Relaxed surfaces of ZrCu2P2 (P-3m1)

Miller indices refer to the conventional cell with roughly a = 3.8 Å, c = 6.2 Å. A slab's termination, or an adsorbate's site, needn't be the most stable one. Unless it was free, the lattice is the bulk crystal's, which may come from another functional.

A (0001) slab (4 Cu, 4 P and 2 Zr atoms), relaxed in RPBE:
10
Lattice="3.8486 0 0 -1.9243 3.3329 0 0 0 25.702" pbc="T T F"
Cu 0 2.222 7.825
P 1.924 1.111 8.112
Zr 0 0 9.748
P 0 2.222 11.285
Cu 1.924 1.111 11.983
Cu 0 2.222 13.719
P 1.924 1.111 14.417
Zr 0 0 15.954
P 0 2.222 17.59
Cu 1.924 1.111 17.877

A (0001) slab with H added as an adsorbate (12 Cu, 1 H, 12 P and 6 Zr atoms), relaxed in RPBE with the first 21 atoms held:
31
Lattice="0 6.6659 0 -5.7728 3.3329 0 0 0 25.702" pbc="T T F"
Cu -3.849 2.222 6.575
Cu 0 2.222 6.575
Cu -1.924 5.555 6.575
P -1.924 1.111 6.862
P -3.849 4.444 6.862
P 0 4.444 6.862
Zr 0 0 8.498
Zr -1.924 3.333 8.498
Zr -3.849 6.666 8.498
P -3.849 2.222 10.035
P 0 2.222 10.035
P -1.924 5.555 10.035
Cu -1.924 1.111 10.733
Cu -3.849 4.444 10.733
Cu 0 4.444 10.733
Cu -3.849 2.222 12.469
Cu 0 2.222 12.469
Cu -1.924 5.555 12.469
P -1.924 1.111 13.167
P -3.849 4.444 13.167
P 0 4.444 13.167
Zr -0.037 0.021 14.692
Zr -1.887 3.354 14.692
Zr -3.849 6.623 14.692
P 0 2.222 16.34
P -1.924 5.555 16.34
Cu -1.905 1.1 16.534
Cu -0.019 4.433 16.534
Cu -3.849 4.466 16.534
P -3.849 2.222 16.552
H -3.848 2.222 17.998

A (0001) slab with H added as an adsorbate (12 Cu, 1 H, 12 P and 6 Zr atoms), relaxed in RPBE with the first 21 atoms held:
31
Lattice="0 6.6659 0 -5.7728 3.3329 0 0 0 25.702" pbc="T T F"
Cu -3.849 2.222 6.575
Cu 0 2.222 6.575
Cu -1.924 5.555 6.575
P -1.924 1.111 6.862
P -3.849 4.444 6.862
P 0 4.444 6.862
Zr 0 0 8.498
Zr -1.924 3.333 8.498
Zr -3.849 6.666 8.498
P -3.849 2.222 10.035
P 0 2.222 10.035
P -1.924 5.555 10.035
Cu -1.924 1.111 10.733
Cu -3.849 4.444 10.733
Cu 0 4.444 10.733
Cu -3.849 2.222 12.469
Cu 0 2.222 12.469
Cu -1.924 5.555 12.469
P -1.924 1.111 13.167
P -3.849 4.444 13.167
P 0 4.444 13.167
Zr -5.744 3.349 14.699
Zr -1.923 3.3 14.699
Zr -3.919 6.707 14.672
P -3.84 2.234 16.346
P -0.006 2.208 16.346
P -1.883 5.531 16.518
Cu -3.84 4.458 16.563
Cu -1.932 7.763 16.563
Cu -5.705 7.738 16.651
H -1.275 5.18 17.835

A (0001) slab with H added as an adsorbate (12 Cu, 1 H, 12 P and 6 Zr atoms), relaxed in RPBE with the first 21 atoms held:
31
Lattice="0 6.6659 0 -5.7728 3.3329 0 0 0 25.702" pbc="T T F"
Cu -3.849 2.222 6.575
Cu 0 2.222 6.575
Cu -1.924 5.555 6.575
P -1.924 1.111 6.862
P -3.849 4.444 6.862
P 0 4.444 6.862
Zr 0 0 8.498
Zr -1.924 3.333 8.498
Zr -3.849 6.666 8.498
P -3.849 2.222 10.035
P 0 2.222 10.035
P -1.924 5.555 10.035
Cu -1.924 1.111 10.733
Cu -3.849 4.444 10.733
Cu 0 4.444 10.733
Cu -3.849 2.222 12.469
Cu 0 2.222 12.469
Cu -1.924 5.555 12.469
P -1.924 1.111 13.167
P -3.849 4.444 13.167
P 0 4.444 13.167
Zr -5.75 3.346 14.74
Zr -1.947 3.346 14.74
Zr -3.849 6.639 14.74
P -3.849 2.249 16.319
P -5.749 5.541 16.319
P -1.948 5.541 16.319
Cu -1.924 1.111 16.621
Cu 0 4.444 16.621
Cu -3.849 4.443 16.971
H -3.851 4.443 18.502
